Relaxed surfaces of CoIrSi2 (P21/m)

Miller indices refer to the conventional cell with roughly a = 5.4 Å, b = 3.0 Å, c = 6.2 Å, beta = 90.5°. A slab's termination, or an adsorbate's site, needn't be the most stable one. Unless it was free, the lattice is the bulk crystal's, which may come from another functional.

A (011) slab (8 Co, 8 Ir and 16 Si atoms), relaxed in r2SCAN:
32
Lattice="5.3999 0 0 0.1081 6.9228 0 0 0 24.2099" pbc="T T F"
Si 3.787 0.734 7.405
Si 4.545 4.177 7.37
Ir 2.791 5.648 7.884
Co 0.056 2.215 8.008
Ir 2.826 2.711 8.23
Co 5.437 6.183 8.192
Si 1.589 0.699 8.714
Si 1.061 4.216 8.801
Si 4.54 2.803 9.931
Si 3.883 6.216 9.899
Co 0.037 0.806 10.617
Ir 2.761 4.218 10.729
Ir 2.746 1.278 10.818
Co 5.469 4.768 10.874
Si 1.701 6.223 11.535
Si 0.995 2.785 11.607
Si 4.513 1.478 12.603
Si 3.915 4.963 12.674
Co 0.147 6.419 13.336
Ir 2.762 2.986 13.392
Ir 2.747 0.045 13.481
Co 0.071 3.458 13.593
Si 0.969 1.461 14.279
Si 1.733 4.97 14.311
Si 4.447 0.047 15.409
Si 3.919 3.565 15.496
Ir 2.683 1.553 15.98
Co 0.179 5.003 16.018
Co 0.053 2.049 16.202
Ir 2.825 5.538 16.326
Si 0.963 0.087 16.84
Si 1.721 3.529 16.805

A (101) slab (6 Co, 6 Ir and 12 Si atoms), relaxed in r2SCAN:
24
Lattice="3.0339 0 0 0 8.1684 0 0 0 25.4481" pbc="T T F"
Si 0.758 7.27 7.271
Si 0.758 2.593 7.489
Co 2.275 0.795 7.799
Ir 0.758 4.998 7.863
Ir 2.275 3.066 9.427
Co 0.758 7.241 9.532
Si 2.275 5.505 9.628
Si 2.275 0.757 10.072
Si 0.758 2.719 11.293
Si 0.758 6.128 11.599
Co 2.275 4.42 11.843
Ir 0.758 0.396 11.922
Ir 2.275 6.6 13.526
Co 0.758 2.577 13.605
Si 2.275 0.869 13.849
Si 2.275 4.277 14.155
Si 0.758 6.239 15.376
Si 0.758 1.491 15.82
Co 2.275 7.924 15.916
Ir 0.758 3.931 16.021
Ir 2.275 1.998 17.585
Co 0.758 6.201 17.649
Si 2.275 4.404 17.959
Si 2.275 7.895 18.177

A (010) slab (8 Co, 8 Ir and 16 Si atoms), relaxed in r2SCAN:
32
Lattice="5.3999 0 0 0.1081 6.2226 0 0 0 24.9387" pbc="T T F"
Si 1.018 3.331 7.24
Si 3.894 5.944 7.242
Ir 2.815 1.815 7.341
Co 0.053 1.291 7.395
Si 1.612 0.332 8.63
Co 5.473 4.944 8.59
Si 4.513 2.773 8.668
Ir 2.757 4.393 8.665
Co 0.049 1.263 10.2
Ir 2.753 1.845 10.231
Si 0.987 3.527 10.189
Si 3.913 5.866 10.202
Si 1.607 0.339 11.686
Si 4.532 2.733 11.695
Ir 2.764 4.395 11.747
Co 5.468 4.958 11.743
Co 0.04 1.265 13.196
Ir 2.744 1.828 13.192
Si 0.977 3.49 13.244
Si 3.901 5.884 13.253
Si 1.595 0.357 14.737
Ir 2.755 4.378 14.708
Co 5.46 4.959 14.739
Si 4.521 2.696 14.75
Co 0.035 1.278 16.349
Ir 2.751 1.829 16.273
Si 0.995 3.45 16.271
Si 3.896 5.89 16.308
Co 5.455 4.931 17.543
Ir 2.693 4.407 17.598
Si 1.614 0.279 17.696
Si 4.49 2.891 17.698

A (111) slab (10 Co, 10 Ir and 20 Si atoms), relaxed in r2SCAN:
40
Lattice="6.1939 0 0 1.5804 6.7409 0 0 0 26.3136" pbc="T T F"
Co 1.704 5.832 7.626
Si 5.852 6.524 7.965
Si 2.013 3.755 8.205
Ir 4.236 4.802 8.202
Si 5.74 2.952 8.333
Si 1.754 0.335 8.444
Ir 3.503 1.964 8.535
Co 5.833 0.89 9.422
Co 6.59 4.788 9.617
Si 4.453 5.405 10.43
Si 6.651 2.741 10.655
Ir 2.691 3.735 10.695
Ir 2.006 0.88 10.837
Si 4.28 1.91 10.776
Si 1.845 5.978 10.944
Co 5.943 6.614 11.819
Co 5.138 3.804 12.024
Si 3.037 4.432 12.934
Si 5.193 1.775 13.127
Ir 1.276 2.766 13.06
Si 2.83 0.897 13.187
Ir 2.134 6.648 13.254
Si 6.567 4.982 13.38
Co 4.466 5.609 14.29
Co 3.661 2.8 14.495
Si 1.565 3.436 15.37
Si 3.744 0.762 15.538
Ir 6.018 1.793 15.476
Ir 6.913 5.678 15.619
Si 2.953 6.673 15.659
Si 5.151 4.008 15.884
Co 3.014 4.625 16.697
Co 2.19 1.782 16.892
Ir 4.52 0.709 17.779
Si 6.27 2.338 17.869
Si 3.864 6.461 17.981
Ir 5.368 4.611 18.111
Si 1.397 5.659 18.108
Si 3.752 2.889 18.348
Co 1.706 3.581 18.687
